Relaxed structures from a DFT study of these cases:
- the reaction Hf(acac)3* + Hacac(g) → Hf(acac)4* + H* (on O) at a top Hf atom (originally bonded to 5 O) on bare amorphous HfO2
- a top Hf atom (originally bonded to 5 O) carrying 4 acac (the surface has 4 H on its O atoms) on bare amorphous HfO2
- a top Hf atom (originally bonded to 5 O) carrying 3 acac (the surface has 3 H on its O atoms) on bare amorphous HfO2
- the reaction Hf* + 4 Hacac(g) → Hf vacancy holding 4 H + Hf(acac)4(g) at a top Hf atom (originally bonded to 5 O) on bare amorphous HfO2
- the reaction Hf(acac)4* + 4 H* (on O) → Hf vacancy holding 4 H + Hf(acac)4(g) at a top Hf atom (originally bonded to 5 O) on bare amorphous HfO2

They can include metastable forms and reference structures, such as a clean host or a free molecule. Learned potentials proposed many of the starting structures, and made any amorphous part.

A slab (C20H38Hf28O67), relaxed in r2SCAN+rVV10 with the first 49 atoms held:
153
Lattice="11.0452 0 0 -0.3012 10.8186 0 0 0 30" pbc="T T F"
H 3.936 6.808 6
O 4.147 7.473 6.655
H 0.503 1.544 7.021
H 2.618 3.776 7.005
O 1.034 0.885 7.479
O 1.971 3.436 7.627
H 6.892 8.544 7.691
O 1.544 9.102 7.87
O 9.528 8.735 8.066
Hf 3.057 7.979 8.209
H 4.377 10.627 8.22
O 2.018 6.307 8.3
O 4.565 9.685 8.312
O 6.901 8.257 8.61
Hf -0.088 9.996 8.559
O 10.165 4.413 8.75
Hf 2.333 1.742 8.914
O 4.261 1.958 8.916
Hf 1.026 4.792 8.981
H 6.879 6.044 8.958
O 9.872 0.572 9.287
O 6.962 5.309 9.578
O 7.571 2.533 9.751
Hf 8.725 8.243 9.782
O 1.72 0.124 9.932
Hf 5.617 9.168 10.042
O 1.548 3.061 10.13
Hf 8.717 4.309 10.109
O 3.958 7.954 10.117
Hf 5.618 2.347 10.356
O 9.403 6.454 10.389
O 10.53 9.066 10.431
O 5.564 0.263 10.567
Hf 8.797 1.012 10.78
O 7.66 9.826 10.836
O 0.983 5.385 10.872
O 5.046 4.194 10.951
O 6.887 7.56 10.973
O 9.74 2.813 11.216
Hf 6.206 5.764 11.69
O 1.466 8.172 11.661
Hf 0.733 10.249 11.7
Hf -0.152 6.857 11.828
Hf 0.517 3.438 11.92
O 7.726 4.499 11.956
O 4.279 2.079 12.061
O 6.846 1.814 12.203
Hf 3.387 7.977 12.179
O 5.192 9.052 12.168
O 9.922 0.148 12.282
O 0.976 1.452 12.335
O 4.156 6.135 12.331
O 10.367 5.035 12.621
O 2.845 10.201 12.609
Hf 5.16 0.297 12.654
Hf 7.371 8.704 12.722
Hf 3.972 3.97 12.772
O 9.358 8.102 12.776
O 2.023 4.056 13.166
O 6.756 6.885 13.407
O 6.674 10.42 13.577
Hf 7.453 3.158 13.657
O 5.761 4.442 13.689
O 0.486 9.854 13.701
O 0.367 6.97 13.856
Hf 10.722 1.003 13.962
O -0.071 3.059 14.173
O 3.261 8.248 14.283
O 8.703 1.633 14.378
O 4.525 0.361 14.6
O 8.561 4.678 14.63
Hf 10.618 5.238 14.619
O 3.766 3.11 14.717
Hf 10.26 8.508 14.711
Hf 2.338 10.153 14.744
H 3.422 7.395 14.763
O 8.003 8.623 14.913
O 1.564 1.067 14.968
Hf 1.808 3.089 15.119
Hf 7.722 6.456 15.105
Hf 7.721 10.712 15.224
O 3.669 5.788 15.315
O 6.318 2.646 15.386
O 9.727 10.447 15.41
H 2.714 5.616 15.465
O 9.669 6.77 15.726
Hf 5.055 4.411 15.846
O 1.117 4.845 15.794
O 0.997 8.856 15.944
Hf 5.114 1.234 16.335
H 9.734 2.501 16.326
O 6.487 5.721 16.336
H 1.404 8.064 16.314
H 4.762 7.592 16.633
O 6.739 0.151 16.653
O 3.141 10.728 16.719
O 1.175 2.501 17.094
O 4.348 2.979 17.173
C 9.861 2.593 17.404
H 2.843 0.084 17.453
H 9.686 3.648 17.648
C 4.609 7.619 17.713
C 0.205 2.235 17.844
H 9.097 2.007 17.916
O 4.378 5.261 18.014
H 4.103 8.546 17.974
C 3.831 6.423 18.144
H 10.864 5.627 18.17
H 5.601 7.573 18.166
C 2.544 6.575 18.635
H 2.103 7.563 18.633
H 6.263 9.796 18.605
O 5.29 1.308 18.741
C 1.742 5.488 19.005
C 0.375 1.636 19.115
O 2.721 1.762 19.184
Hf 4.097 3.36 19.16
O 2.171 4.304 19.183
C 0.271 5.697 19.166
O 6.211 3.765 19.348
C 6.277 0.884 19.443
H 10.529 1.333 19.649
H 8.502 4.764 19.596
H 0.042 6.689 19.555
C 6.116 10.226 19.597
C 1.604 1.438 19.722
H 10.896 4.923 19.804
C 7.179 3.13 19.864
C 7.21 1.739 20.029
H 5.179 9.823 19.99
H 6.944 9.951 20.249
C 8.333 3.969 20.323
H 9.243 3.389 20.468
H 8.049 1.302 20.554
O 4.257 5.011 20.616
H 2.406 0.005 21.078
C 1.673 0.815 21.088
O 4.412 2.416 21.099
H 8.06 4.445 21.269
H 0.707 0.441 21.422
H 5.753 7.044 21.49
C 4.825 5.156 21.732
H 2.044 1.56 21.797
H 4.106 7.126 22.086
C 4.952 2.766 22.197
C 5.043 6.574 22.176
C 5.234 4.087 22.543
H 5.938 0.948 22.658
C 5.259 1.648 23.15
H 5.423 6.646 23.194
H 4.339 1.101 23.367
H 5.694 4.294 23.499
H 5.703 1.998 24.079

A slab (C20H38Hf28O67), relaxed in r2SCAN+rVV10 with the first 49 atoms held:
153
Lattice="11.0452 0 0 -0.3012 10.8186 0 0 0 30" pbc="T T F"
H 3.936 6.808 6
O 4.147 7.473 6.655
H 0.503 1.544 7.021
H 2.618 3.776 7.005
O 1.034 0.885 7.479
O 1.971 3.436 7.627
H 6.892 8.544 7.691
O 1.544 9.102 7.87
O 9.528 8.735 8.066
Hf 3.057 7.979 8.209
H 4.377 10.627 8.22
O 2.018 6.307 8.3
O 4.565 9.685 8.312
O 6.901 8.257 8.61
Hf -0.088 9.996 8.559
O 10.165 4.413 8.75
Hf 2.333 1.742 8.914
O 4.261 1.958 8.916
Hf 1.026 4.792 8.981
H 6.879 6.044 8.958
O 9.872 0.572 9.287
O 6.962 5.309 9.578
O 7.571 2.533 9.751
Hf 8.725 8.243 9.782
O 1.72 0.124 9.932
Hf 5.617 9.168 10.042
O 1.548 3.061 10.13
Hf 8.717 4.309 10.109
O 3.958 7.954 10.117
Hf 5.618 2.347 10.356
O 9.403 6.454 10.389
O 10.53 9.066 10.431
O 5.564 0.263 10.567
Hf 8.797 1.012 10.78
O 7.66 9.826 10.836
O 0.983 5.385 10.872
O 5.046 4.194 10.951
O 6.887 7.56 10.973
O 9.74 2.813 11.216
Hf 6.206 5.764 11.69
O 1.466 8.172 11.661
Hf 0.733 10.249 11.7
Hf -0.152 6.857 11.828
Hf 0.517 3.438 11.92
O 7.726 4.499 11.956
O 4.279 2.079 12.061
O 6.846 1.814 12.203
Hf 3.387 7.977 12.179
O 5.192 9.052 12.168
O 9.902 0.151 12.286
O 0.96 1.443 12.319
O 4.176 6.134 12.357
Hf 5.15 0.303 12.632
O 10.378 5.048 12.633
O 2.824 10.195 12.569
Hf 7.374 8.722 12.717
Hf 4.031 3.962 12.849
O 9.358 8.089 12.778
O 2.082 3.95 13.162
O 6.739 6.897 13.395
O 6.68 10.449 13.547
Hf 7.519 3.144 13.622
O 5.823 4.394 13.715
O 0.463 9.869 13.704
O 0.395 6.982 13.894
Hf 10.728 1.037 13.963
O -0.051 3.081 14.147
H 1.998 7.593 14.306
O 2.86 8.084 14.256
O 8.744 1.649 14.378
O 4.509 0.14 14.553
O 8.524 4.71 14.669
Hf 10.562 5.24 14.653
Hf 10.206 8.536 14.713
Hf 2.273 10.193 14.751
O 3.872 2.789 14.891
H 3.401 6.102 14.872
O 7.961 8.652 14.887
O 1.531 1.123 15.003
O 3.561 5.155 14.987
Hf 7.664 6.492 15.107
Hf 1.869 3.183 15.158
Hf 7.683 10.754 15.215
O 6.414 2.554 15.292
O 9.685 10.451 15.401
O 9.614 6.821 15.708
Hf 5.171 4.248 15.885
O 0.9 4.744 15.917
O 0.91 8.942 15.978
Hf 5.071 1.202 16.198
O 6.362 5.797 16.306
H 3.852 7.384 16.346
H 1.274 8.251 16.539
O 6.646 0.095 16.615
O 3.11 10.75 16.718
H 10.391 2.925 16.833
H 10.36 1.154 16.97
O 1.841 2.531 17.258
H 2.799 0.17 17.425
O 4.839 2.84 17.357
C 3.957 7.454 17.43
C 10.551 2.088 17.511
H 8.715 4.64 17.453
H 5.022 7.614 17.618
H 3.393 8.317 17.78
O 4.204 5.115 17.869
C 0.929 2.042 17.986
C 3.545 6.198 18.122
H 9.839 2.145 18.336
H 9.189 6.145 18.29
C 8.76 5.153 18.415
O 6.715 4.106 18.882
H 8.25 0.195 19.044
C 7.394 5.173 19.024
C 2.499 6.224 19.034
H 6.597 9.913 19.015
H 9.422 4.566 19.057
H 1.931 7.141 19.129
C 1.161 1.388 19.214
O 6.119 1.652 19.303
Hf 4.735 3.41 19.339
O 3.498 1.634 19.368
H 0.289 0.996 19.721
C 6.95 6.285 19.741
C 7.168 10.578 19.67
C 2.102 5.119 19.801
H 7.579 7.163 19.792
C 2.389 1.248 19.856
O 2.746 4.033 19.88
C 6.569 0.854 20.168
H 0.238 6.054 20.39
H 0.291 4.271 20.503
O 4.957 5.273 20.477
C 5.747 6.263 20.451
H 7.615 10.009 20.484
C 0.858 5.194 20.633
H 4.446 7.909 20.739
C 2.434 0.625 21.223
C 5.312 7.464 21.24
H 6.093 8.217 21.325
H 2.995 10.78 21.299
O 4.954 2.881 21.405
H 1.517 0.094 21.475
C 6.283 0.939 21.544
H 1.148 5.243 21.687
H 2.585 1.433 21.946
C 5.499 1.952 22.084
H 6.722 0.211 22.211
H 4.98 7.149 22.23
C 5.257 2.012 23.565
H 4.183 1.983 23.757
H 5.619 2.97 23.945
H 5.743 1.199 24.101

A slab (C20H38Hf28O67), relaxed in r2SCAN+rVV10 with the first 49 atoms held:
153
Lattice="11.0452 0 0 -0.3012 10.8186 0 0 0 30" pbc="T T F"
H 3.936 6.808 6
O 4.147 7.473 6.655
H 0.503 1.544 7.021
H 2.618 3.776 7.005
O 1.034 0.885 7.479
O 1.971 3.436 7.627
H 6.892 8.544 7.691
O 1.544 9.102 7.87
O 9.528 8.735 8.066
Hf 3.057 7.979 8.209
H 4.377 10.627 8.22
O 2.018 6.307 8.3
O 4.565 9.685 8.312
O 6.901 8.257 8.61
Hf -0.088 9.996 8.559
O 10.165 4.413 8.75
Hf 2.333 1.742 8.914
O 4.261 1.958 8.916
Hf 1.026 4.792 8.981
H 6.879 6.044 8.958
O 9.872 0.572 9.287
O 6.962 5.309 9.578
O 7.571 2.533 9.751
Hf 8.725 8.243 9.782
O 1.72 0.124 9.932
Hf 5.617 9.168 10.042
O 1.548 3.061 10.13
Hf 8.717 4.309 10.109
O 3.958 7.954 10.117
Hf 5.618 2.347 10.356
O 9.403 6.454 10.389
O 10.53 9.066 10.431
O 5.564 0.263 10.567
Hf 8.797 1.012 10.78
O 7.66 9.826 10.836
O 0.983 5.385 10.872
O 5.046 4.194 10.951
O 6.887 7.56 10.973
O 9.74 2.813 11.216
Hf 6.206 5.764 11.69
O 1.466 8.172 11.661
Hf 0.733 10.249 11.7
Hf -0.152 6.857 11.828
Hf 0.517 3.438 11.92
O 7.726 4.499 11.956
O 4.279 2.079 12.061
O 6.846 1.814 12.203
Hf 3.387 7.977 12.179
O 5.192 9.052 12.168
O 9.925 0.147 12.273
O 0.978 1.448 12.326
O 4.182 6.147 12.344
O 10.371 5.048 12.634
O 2.847 10.212 12.599
Hf 5.14 0.309 12.651
Hf 7.371 8.705 12.711
O 9.365 8.091 12.768
Hf 3.994 3.976 12.853
O 2.041 4.003 13.175
O 6.743 6.881 13.406
O 6.686 10.437 13.52
Hf 7.503 3.145 13.619
O 5.826 4.377 13.699
O 0.486 9.861 13.699
Hf 10.736 1.029 13.949
O 0.4 6.975 13.893
O -0.059 3.071 14.153
H 2.058 7.589 14.343
O 2.895 8.109 14.257
O 8.744 1.651 14.358
O 4.547 0.195 14.618
O 8.522 4.7 14.677
Hf 10.573 5.236 14.653
Hf 10.22 8.517 14.699
O 3.807 2.899 14.778
H 3.694 6.263 14.75
Hf 2.301 10.203 14.76
O 3.664 5.311 14.919
O 7.972 8.631 14.876
O 1.53 1.105 15.012
Hf 7.658 6.475 15.125
Hf 1.835 3.148 15.162
Hf 7.719 10.735 15.165
O 6.374 2.558 15.349
O 9.706 10.432 15.362
O 9.617 6.807 15.714
Hf 5.137 4.248 15.833
O 0.927 4.748 15.911
O 0.91 8.966 15.965
Hf 5.15 1.149 16.342
O 6.336 5.788 16.323
H 2.806 7.03 16.411
O 6.778 0.08 16.615
H 10.199 2.779 16.644
H 1.232 8.359 16.635
O 3.122 10.723 16.747
H 10.323 1.024 16.852
H 4.465 7.367 16.874
O 1.642 2.502 17.285
O 4.552 2.87 17.255
H 8.542 4.255 17.338
C 3.45 7.272 17.259
C 10.363 1.987 17.373
H 2.833 0.167 17.463
H 3.12 8.211 17.703
C 0.681 2.066 17.978
O 4.061 5.104 17.972
H 4.92 9.423 18.047
H 9.564 1.99 18.114
H 9.06 5.746 18.175
C 3.346 6.139 18.211
C 8.647 4.746 18.305
H 6.582 9.417 18.581
O 5.46 1.088 18.703
O 6.534 3.796 18.756
H 9.361 4.167 18.898
C 5.553 9.552 18.921
C 7.325 4.767 19.004
C 0.813 1.565 19.296
Hf 4.495 3.285 19.255
C 2.418 6.222 19.253
H 1.848 7.137 19.341
C 5.69 0.11 19.486
O 3.151 1.643 19.467
H 5.322 8.793 19.668
H 10.946 1.271 19.798
C 7.05 5.793 19.908
C 2.004 1.425 19.986
O 2.651 4.017 20.037
C 2.066 5.144 20.059
H 7.797 6.56 20.058
O 4.921 5.015 20.537
C 5.878 5.831 20.665
H 0.227 4.423 20.827
C 5.8 0.243 20.88
H 0.386 6.197 20.93
C 0.916 5.25 21.013
O 5.266 2.534 21.088
C 2.004 0.99 21.422
H 5.74 10.168 21.439
H 2.714 0.171 21.557
C 5.608 1.418 21.596
H 4.74 7.376 21.589
C 5.7 6.876 21.731
H 6.506 7.607 21.737
H 1.018 0.693 21.775
H 2.364 1.831 22.022
H 1.291 5.131 22.033
H 5.66 6.378 22.704
C 5.78 1.423 23.087
H 6.524 2.175 23.356
H 6.081 0.454 23.478
H 4.84 1.73 23.552

A slab (C20H38Hf28O67), relaxed in r2SCAN+rVV10 with the first 49 atoms held:
153
Lattice="11.0452 0 0 -0.3012 10.8186 0 0 0 30" pbc="T T F"
H 3.936 6.808 6
O 4.147 7.473 6.655
H 0.503 1.544 7.021
H 2.618 3.776 7.005
O 1.034 0.885 7.479
O 1.971 3.436 7.627
H 6.892 8.544 7.691
O 1.544 9.102 7.87
O 9.528 8.735 8.066
Hf 3.057 7.979 8.209
H 4.377 10.627 8.22
O 2.018 6.307 8.3
O 4.565 9.685 8.312
O 6.901 8.257 8.61
Hf -0.088 9.996 8.559
O 10.165 4.413 8.75
Hf 2.333 1.742 8.914
O 4.261 1.958 8.916
Hf 1.026 4.792 8.981
H 6.879 6.044 8.958
O 9.872 0.572 9.287
O 6.962 5.309 9.578
O 7.571 2.533 9.751
Hf 8.725 8.243 9.782
O 1.72 0.124 9.932
Hf 5.617 9.168 10.042
O 1.548 3.061 10.13
Hf 8.717 4.309 10.109
O 3.958 7.954 10.117
Hf 5.618 2.347 10.356
O 9.403 6.454 10.389
O 10.53 9.066 10.431
O 5.564 0.263 10.567
Hf 8.797 1.012 10.78
O 7.66 9.826 10.836
O 0.983 5.385 10.872
O 5.046 4.194 10.951
O 6.887 7.56 10.973
O 9.74 2.813 11.216
Hf 6.206 5.764 11.69
O 1.466 8.172 11.661
Hf 0.733 10.249 11.7
Hf -0.152 6.857 11.828
Hf 0.517 3.438 11.92
O 7.726 4.499 11.956
O 4.279 2.079 12.061
O 6.846 1.814 12.203
Hf 3.387 7.977 12.179
O 5.192 9.052 12.168
O 9.916 0.144 12.279
O 0.97 1.444 12.323
O 4.177 6.149 12.338
O 10.379 5.049 12.635
O 2.846 10.212 12.606
Hf 5.142 0.309 12.653
Hf 7.373 8.712 12.711
Hf 3.996 3.97 12.846
O 9.366 8.084 12.78
O 2.042 3.987 13.17
O 6.741 6.893 13.398
O 6.683 10.437 13.536
Hf 7.498 3.151 13.628
O 5.823 4.398 13.687
O 0.485 9.863 13.702
O 0.413 6.978 13.892
Hf 10.731 1.03 13.954
O -0.054 3.068 14.16
H 2.007 7.597 14.31
O 2.869 8.089 14.252
O 8.731 1.645 14.37
O 4.548 0.191 14.622
O 8.544 4.693 14.662
Hf 10.59 5.233 14.654
H 3.487 6.222 14.727
Hf 10.229 8.523 14.708
O 3.831 2.87 14.76
Hf 2.3 10.204 14.763
O 3.608 5.276 14.886
O 7.977 8.636 14.886
O 1.534 1.105 15.003
Hf 7.69 6.477 15.097
Hf 1.854 3.15 15.161
Hf 7.709 10.734 15.187
O 6.375 2.611 15.371
O 9.707 10.435 15.375
O 9.637 6.805 15.713
Hf 5.126 4.307 15.82
O 0.939 4.744 15.913
O 0.932 8.937 15.981
H 4.09 7.413 16.107
Hf 5.11 1.217 16.318
O 6.395 5.786 16.3
H 1.297 8.225 16.516
O 6.735 0.132 16.613
H 10.137 2.787 16.628
O 3.095 10.791 16.752
H 10.298 1.042 16.867
O 4.471 2.942 17.224
C 4.12 7.575 17.183
O 1.59 2.497 17.279
H 2.77 0.254 17.43
C 10.307 2.013 17.375
H 8.504 4.327 17.385
H 5.176 7.678 17.442
H 3.589 8.496 17.413
O 4.141 5.265 17.75
C 3.581 6.41 17.931
C 0.616 2.134 17.995
H 9.498 2.013 18.103
H 5.886 9.725 18.186
H 9.083 5.764 18.276
C 8.604 4.79 18.366
O 6.44 3.936 18.725
O 5.39 1.268 18.77
C 2.514 6.576 18.807
H 2.043 7.549 18.861
H 9.254 4.148 18.969
C 7.259 4.87 19.015
Hf 4.38 3.505 19.177
C 5.553 9.786 19.217
H 4.572 9.307 19.294
C 0.729 1.756 19.355
C 5.697 0.392 19.639
O 3.061 1.906 19.569
C 1.971 5.532 19.563
O 2.479 4.373 19.656
H 10.857 1.496 19.866
C 6.99 5.9 19.919
H 6.233 9.246 19.874
C 1.907 1.702 20.078
H 7.776 6.612 20.13
H 0.201 6.665 20.077
H 0.07 4.891 20.248
O 4.758 5.3 20.372
C 0.725 5.755 20.363
C 5.77 6.025 20.59
C 5.845 0.655 21.015
O 5.145 2.907 21.069
H 0.996 5.816 21.421
H 4.729 7.686 21.426
C 1.888 1.391 21.546
C 5.57 1.857 21.648
H 5.863 10.645 21.633
C 5.597 7.067 21.659
H 2.609 0.599 21.76
H 6.477 7.696 21.781
H 0.901 1.106 21.905
H 2.224 2.283 22.082
H 5.384 6.558 22.603
C 5.75 1.981 23.134
H 6.421 2.816 23.344
H 6.145 1.073 23.586
H 4.788 2.225 23.59
